Relaxed structures from a DFT study of these cases:
- the reaction C2H3O2* + NH3 → AcOH + NH2* at a full inhibitor layer of acetic acid (bound by AcOH + OH* → C2H3O2* + H2O; 3.4 per nm²) on amorphous SiO2 with 4.1 OH per nm²
- NH3 adsorbed on a full inhibitor layer of acetic acid (bound by AcOH + OH* → C2H3O2* + H2O; 3.4 per nm²) on amorphous SiO2 with 4.1 OH per nm²

They can include metastable forms and reference structures, such as a clean host or a free molecule. Learned potentials proposed many of the starting structures, and made any amorphous part.

A slab (C10H25NO65Si29), relaxed in r2SCAN+rVV10 with the first 34 atoms held:
130
Lattice="12.0481 0 0 -0.1842 12.0409 0 0 0 30" pbc="T T F"
H 6.495 8.504 6
H 1.397 2.37 6.221
H 5.891 4.253 6.189
H 11.44 11.547 6.235
O 0.269 11.591 6.618
O 0.771 2.226 6.933
O 8.161 3.645 7.092
H 10.633 4.226 7.212
Si 6.606 3.958 7.436
Si 6.571 8.685 7.449
Si 0.771 0.764 7.654
O 7.192 10.182 7.744
H 2.94 4.14 7.884
Si 9.444 3.98 8.027
O 5.941 2.668 8.148
O 7.549 7.546 8.092
O 5.076 8.57 8.086
O 2.237 0.405 8.21
O 6.488 5.182 8.481
O 9.145 0.083 8.704
O 11.695 0.874 8.784
O 9.067 5.368 8.81
O 3.884 10.753 8.875
O 9.703 2.679 8.951
Si 7.654 6.183 8.968
Si 7.948 10.878 9.001
Si 3.326 0.06 9.346
Si 10.2 1.178 9.301
Si 4.285 9.267 9.312
O 8.806 9.659 9.647
O 2.968 8.441 9.835
O 6.863 11.426 10.101
O 5.329 9.28 10.562
O 2.308 11.819 10.685
Si 3.014 4.298 9.328
O 3.025 5.895 9.447
O 4.47 1.162 9.657
Si 5.356 2.514 9.655
O 4.378 3.743 9.99
O 1.801 3.611 10.158
O 7.319 6.452 10.522
Si 2.859 7.018 10.563
O 6.547 2.621 10.751
O 10.335 1.111 10.909
Si 9.19 9.48 11.22
O 1.406 6.775 11.255
O 10.661 10.037 11.513
O 11.74 3.283 11.564
O 4.134 7.027 11.575
Si 1.31 3.316 11.676
O 9.016 7.967 11.734
Si 7.101 11.487 11.709
O 9.032 3.186 11.759
Si 10.447 2.386 11.916
Si 4.985 8.384 11.919
Si 7.59 2.46 11.972
Si 7.689 7.058 11.968
Si 1.993 0.29 12.133
O 7.911 0.876 12.086
O 8.167 10.362 12.094
O 1.974 1.927 12.219
O 0.294 11.845 12.309
O 6.416 7.927 12.526
O 1.716 4.58 12.652
Si 1.178 6.122 12.722
O 5.853 11.257 12.717
Si 11.381 10.672 12.812
O 4.006 9.223 12.895
O 8.051 5.915 13.033
O 2.747 11.582 13.222
O 11.721 6.096 13.349
O 10.704 1.877 13.424
O 7.018 2.864 13.429
O 0.186 9.422 13.391
O 1.907 7.223 13.689
Si 3.353 10.269 13.95
O 10.301 11.325 13.867
Si 1.117 8.51 14.341
Si 5.885 11.362 14.354
Si 10.184 0.776 14.465
Si 8.498 5.728 14.579
O 6.114 0.856 14.772
Si 7.262 1.991 14.779
O 5.493 5.301 14.81
O 8.665 1.161 14.862
O 8.956 4.242 14.888
Si 11.313 6.486 14.887
O 9.739 6.747 14.94
O 2.279 9.48 14.888
O 7.175 10.472 14.877
O 4.53 10.733 14.943
O 0.917 0.236 15.234
C 5.978 6.229 15.408
O 0.084 7.811 15.392
H 2.386 5.257 15.52
O 7.313 6.407 15.531
H 4.388 2.984 15.574
H 9.492 9.76 15.725
H 4.159 7.243 15.849
H 5.603 8.288 15.836
O 10.941 0.9 15.938
H 9.234 3.968 15.895
O 11.7 5.254 15.902
C 0.192 0.563 16.142
C 5.212 7.307 16.106
O 7.042 2.83 16.151
C 7.545 10.485 16.193
H 8.377 8.547 16.307
C 1.994 5.497 16.511
C 8.699 9.58 16.453
C 4.66 2.723 16.599
H 1.901 6.581 16.572
H 4.681 1.635 16.663
C 0.657 4.861 16.717
C 6.012 3.277 16.916
O 6.961 11.152 17.008
H 5.341 7.188 17.185
H 9.458 2.482 17.273
H 3.933 3.128 17.296
N 9.516 3.494 17.268
H 2.686 5.141 17.268
H 9.057 9.717 17.469
C 0.585 0.659 17.577
H 10.434 3.752 17.621
O 0.436 4.019 17.552
H 1.588 0.266 17.711
O 6.252 4.057 17.8
H 0.55 1.707 17.881
H 8.78 3.843 17.873
H 11.919 0.115 18.197

A slab (C10H25NO65Si29), relaxed in r2SCAN+rVV10 with the first 34 atoms held:
130
Lattice="12.0481 0 0 -0.1842 12.0409 0 0 0 30" pbc="T T F"
H 6.495 8.504 6
H 1.397 2.37 6.221
H 5.891 4.253 6.189
H 11.44 11.547 6.235
O 0.269 11.591 6.618
O 0.771 2.226 6.933
O 8.161 3.645 7.092
H 10.633 4.226 7.212
Si 6.606 3.958 7.436
Si 6.571 8.685 7.449
Si 0.771 0.764 7.654
O 7.192 10.182 7.744
H 2.94 4.14 7.884
Si 9.444 3.98 8.027
O 5.941 2.668 8.148
O 7.549 7.546 8.092
O 5.076 8.57 8.086
O 2.237 0.405 8.21
O 6.488 5.182 8.481
O 9.145 0.083 8.704
O 11.695 0.874 8.784
O 9.067 5.368 8.81
O 3.884 10.753 8.875
O 9.703 2.679 8.951
Si 7.654 6.183 8.968
Si 7.948 10.878 9.001
Si 3.326 0.06 9.346
Si 10.2 1.178 9.301
Si 4.285 9.267 9.312
O 8.806 9.659 9.647
O 2.968 8.441 9.835
O 6.863 11.426 10.101
O 5.329 9.28 10.562
O 2.308 11.819 10.685
Si 3.005 4.298 9.328
O 3.001 5.893 9.46
O 4.47 1.163 9.659
Si 5.352 2.518 9.655
O 4.374 3.747 9.987
O 1.795 3.585 10.141
O 7.314 6.456 10.519
Si 2.849 7.02 10.576
O 6.541 2.627 10.76
O 10.333 1.109 10.912
Si 9.205 9.486 11.214
O 1.412 6.778 11.296
O 10.682 10.031 11.502
O 11.744 3.276 11.572
O 4.142 7.026 11.57
Si 1.318 3.315 11.669
O 9.022 7.973 11.721
Si 7.108 11.483 11.708
O 9.033 3.185 11.765
Si 10.45 2.385 11.919
Si 4.983 8.385 11.917
Si 7.588 2.463 11.976
Si 7.689 7.076 11.953
Si 2.005 0.293 12.136
O 7.901 0.878 12.095
O 8.194 10.377 12.091
O 1.981 1.925 12.215
O 0.31 11.836 12.328
O 6.424 7.947 12.52
O 1.74 4.575 12.625
O 5.869 11.228 12.721
Si 1.215 6.113 12.775
Si 11.392 10.66 12.809
O 4.001 9.221 12.893
O 8.067 5.937 13.019
O 2.77 11.592 13.223
O 10.691 1.886 13.438
O 7.035 2.864 13.445
O 11.75 6.08 13.398
O 0.173 9.415 13.422
O 1.935 7.257 13.692
Si 3.357 10.269 13.949
O 10.307 11.325 13.855
Si 1.131 8.509 14.363
Si 5.898 11.334 14.356
Si 10.18 0.767 14.464
O 5.581 5.464 14.553
Si 8.455 5.868 14.582
O 6.119 0.831 14.766
Si 7.259 1.968 14.781
O 8.672 1.165 14.887
Si 11.289 6.528 14.899
O 9.722 6.862 14.898
O 2.27 9.516 14.898
O 7.198 10.464 14.889
O 4.545 10.709 14.945
H 4.624 3.145 14.975
O 8.854 4.38 15.003
O 0.973 0.4 15.215
C 5.948 6.342 15.291
O 0.105 7.811 15.422
O 1.616 4.955 15.528
O 7.268 6.601 15.494
H 9.519 9.8 15.731
H 4.021 7.036 15.834
O 10.939 0.808 15.947
H 5.3 8.289 15.875
H 9.032 4.242 16.003
O 11.502 5.306 16.006
C 0.18 0.424 16.12
C 4.587 3.099 16.063
C 5.06 7.244 16.08
O 6.998 2.801 16.161
C 0.634 4.673 16.168
C 7.556 10.488 16.207
H 4.33 2.074 16.342
H 3.835 3.798 16.417
H 8.444 8.585 16.377
C 8.744 9.63 16.478
C 5.912 3.444 16.66
O 6.94 11.126 17.022
H 11.711 3.017 17.074
H 5.237 7.069 17.143
H 1.452 2.996 17.196
C 0.561 3.616 17.224
C 0.472 0.022 17.53
H 9.109 9.815 17.484
N 9.092 4.034 17.623
O 6.077 4.218 17.572
H -0.153 11.076 17.696
H 1.361 12 17.684
H 9.25 3.061 17.859
H 8.133 4.246 17.898
H 0.008 0.705 18.239
H 0.482 4.095 18.203
H 9.732 4.601 18.164

A slab (C10H22O65Si29), relaxed in r2SCAN+rVV10 with the first 34 atoms held:
126
Lattice="12.0481 0 0 -0.1842 12.0409 0 0 0 30" pbc="T T F"
H 6.495 8.504 6
H 1.397 2.37 6.221
H 5.891 4.253 6.189
H 11.44 11.547 6.235
O 0.269 11.591 6.618
O 0.771 2.226 6.933
O 8.161 3.645 7.092
H 10.633 4.226 7.212
Si 6.606 3.958 7.436
Si 6.571 8.685 7.449
Si 0.771 0.764 7.654
O 7.192 10.182 7.744
H 2.94 4.14 7.884
Si 9.444 3.98 8.027
O 5.941 2.668 8.148
O 7.549 7.546 8.092
O 5.076 8.57 8.086
O 2.237 0.405 8.21
O 6.488 5.182 8.481
O 9.145 0.083 8.704
O 11.695 0.874 8.784
O 9.067 5.368 8.81
O 3.884 10.753 8.875
O 9.703 2.679 8.951
Si 7.654 6.183 8.968
Si 7.948 10.878 9.001
Si 3.326 0.06 9.346
Si 10.2 1.178 9.301
Si 4.285 9.267 9.312
O 8.806 9.659 9.647
O 2.968 8.441 9.835
O 6.863 11.426 10.101
O 5.329 9.28 10.562
O 2.308 11.819 10.685
Si 3 4.298 9.33
O 2.992 5.893 9.474
O 4.472 1.165 9.661
Si 5.352 2.522 9.657
O 4.372 3.75 9.985
O 1.794 3.579 10.141
O 7.304 6.466 10.511
Si 2.843 7.025 10.586
O 6.537 2.652 10.769
O 10.334 1.103 10.909
Si 9.207 9.484 11.212
O 1.409 6.786 11.312
O 10.696 10.003 11.476
O 11.742 3.275 11.573
O 4.136 7.036 11.582
Si 1.315 3.31 11.669
O 9.018 7.973 11.727
Si 7.11 11.488 11.711
O 9.045 3.18 11.773
Si 10.459 2.371 11.924
Si 7.684 7.079 11.946
Si 4.984 8.393 11.924
Si 7.594 2.472 11.976
Si 2.006 0.289 12.136
O 7.9 0.889 12.071
O 8.201 10.384 12.091
O 1.975 1.921 12.216
O 0.314 11.82 12.306
O 6.423 7.943 12.519
O 1.737 4.57 12.625
Si 1.209 6.105 12.786
Si 11.426 10.617 12.778
O 5.887 11.261 12.754
O 4.018 9.238 12.906
O 8.058 5.906 12.977
O 2.767 11.59 13.222
O 10.73 1.834 13.424
O 11.742 6.079 13.405
O 0.23 9.376 13.362
O 7.056 2.866 13.461
O 1.947 7.224 13.718
O 10.341 11.252 13.835
Si 3.358 10.278 13.963
Si 10.225 0.696 14.433
Si 1.147 8.491 14.361
Si 5.889 11.381 14.389
Si 8.53 5.743 14.505
O 9.111 4.26 14.704
O 6.124 0.88 14.818
O 8.69 1.05 14.785
Si 7.334 1.942 14.771
Si 11.276 6.526 14.907
O 9.691 6.828 14.889
O 2.28 9.501 14.903
O 7.164 10.489 14.95
O 4.531 10.751 14.961
O 0.98 0.274 15.236
O 7.15 6.13 15.341
O 0.08 7.826 15.405
H 9.378 3.954 15.595
O 1.584 4.96 15.559
H 9.512 9.739 15.729
O 10.947 0.741 15.925
O 11.47 5.316 16.024
C 0.181 0.363 16.134
O 7.194 2.79 16.172
C 0.606 4.685 16.209
C 7.615 10.565 16.231
H 8.37 8.587 16.369
C 8.733 9.61 16.482
H 4.863 5.738 16.558
C 6.965 6.012 16.671
H 5.361 7.406 16.73
O 7.14 11.323 17.04
O 9.245 2.98 17.066
C 5.575 6.39 17.068
C 8.058 2.809 17.218
H 11.679 3.056 17.165
H 1.432 3.047 17.274
C 0.532 3.657 17.286
O 7.842 5.642 17.414
H 9.127 9.753 17.485
C 0.454 0.049 17.569
H 1.341 12.037 17.74
H 11.872 11.117 17.791
H 5.457 6.317 18.144
H 12.026 0.778 18.223
H 0.442 4.164 18.25
C 7.378 2.594 18.522
H 7.054 1.551 18.559
H 6.488 3.22 18.58
H 8.057 2.812 19.34

A slab (C8H21NO63Si29), relaxed in r2SCAN+rVV10 with the first 34 atoms held:
122
Lattice="12.0481 0 0 -0.1842 12.0409 0 0 0 30" pbc="T T F"
H 6.495 8.504 6
H 1.397 2.37 6.221
H 5.891 4.253 6.189
H 11.44 11.547 6.235
O 0.269 11.591 6.618
O 0.771 2.226 6.933
O 8.161 3.645 7.092
H 10.633 4.226 7.212
Si 6.606 3.958 7.436
Si 6.571 8.685 7.449
Si 0.771 0.764 7.654
O 7.192 10.182 7.744
H 2.94 4.14 7.884
Si 9.444 3.98 8.027
O 5.941 2.668 8.148
O 7.549 7.546 8.092
O 5.076 8.57 8.086
O 2.237 0.405 8.21
O 6.488 5.182 8.481
O 9.145 0.083 8.704
O 11.695 0.874 8.784
O 9.067 5.368 8.81
O 3.884 10.753 8.875
O 9.703 2.679 8.951
Si 7.654 6.183 8.968
Si 7.948 10.878 9.001
Si 3.326 0.06 9.346
Si 10.2 1.178 9.301
Si 4.285 9.267 9.312
O 8.806 9.659 9.647
O 2.968 8.441 9.835
O 6.863 11.426 10.101
O 5.329 9.28 10.562
O 2.308 11.819 10.685
Si 3.001 4.298 9.329
O 2.991 5.892 9.475
O 4.471 1.164 9.66
Si 5.35 2.521 9.655
O 4.373 3.751 9.986
O 1.795 3.575 10.136
O 7.305 6.465 10.513
Si 2.841 7.026 10.586
O 6.537 2.644 10.764
O 10.336 1.103 10.908
Si 9.201 9.477 11.213
O 1.408 6.791 11.312
O 10.688 10.003 11.479
O 11.742 3.28 11.565
O 4.134 7.036 11.583
Si 1.315 3.312 11.664
O 9.012 7.968 11.733
Si 7.11 11.487 11.711
O 9.044 3.179 11.757
Si 10.459 2.377 11.918
Si 4.981 8.394 11.923
Si 7.598 2.468 11.966
Si 7.679 7.069 11.956
Si 2.004 0.291 12.134
O 7.905 0.885 12.075
O 8.196 10.378 12.092
O 1.973 1.923 12.214
O 0.311 11.822 12.301
O 6.418 7.944 12.524
O 1.739 4.574 12.615
Si 1.207 6.106 12.783
Si 11.424 10.619 12.775
O 5.885 11.266 12.754
O 4.015 9.24 12.904
O 8.024 5.904 13
O 2.765 11.593 13.222
O 10.733 1.839 13.417
O 11.738 6.085 13.392
O 0.232 9.381 13.355
O 7.055 2.862 13.45
O 1.946 7.223 13.719
O 10.349 11.26 13.841
Si 3.356 10.28 13.962
Si 10.236 0.707 14.434
Si 1.144 8.493 14.356
Si 5.892 11.376 14.39
Si 8.527 5.701 14.529
O 9.211 4.232 14.572
O 6.142 0.873 14.829
O 8.706 1.068 14.806
Si 7.342 1.942 14.761
Si 11.258 6.535 14.888
O 9.676 6.831 14.871
O 2.275 9.505 14.9
O 7.176 10.485 14.94
O 4.532 10.752 14.959
O 1.001 0.335 15.216
O 0.069 7.831 15.394
H 9.472 3.913 15.457
O 1.542 4.915 15.504
H 6.485 5.301 15.585
N 7.303 5.884 15.7
H 9.598 9.973 15.791
O 10.965 0.761 15.924
H 7.007 6.824 15.922
O 11.451 5.335 16.022
C 0.207 0.4 16.119
O 7.148 2.843 16.124
C 0.576 4.679 16.186
H 8.564 8.653 16.24
C 7.602 10.558 16.231
C 8.795 9.693 16.474
O 9.168 3.148 17.061
O 7.058 11.252 17.052
C 7.964 3.087 17.167
H 11.659 3.064 17.172
H 1.409 3.068 17.288
C 0.507 3.673 17.286
C 0.496 0.071 17.548
H 9.114 9.786 17.508
H 1.569 0.056 17.715
H -0.092 11.117 17.751
H -0.005 0.767 18.219
H 0.409 4.199 18.239
H 6.465 4.066 18.289
C 7.206 3.28 18.435
H 6.667 2.36 18.667
H 7.883 3.541 19.242
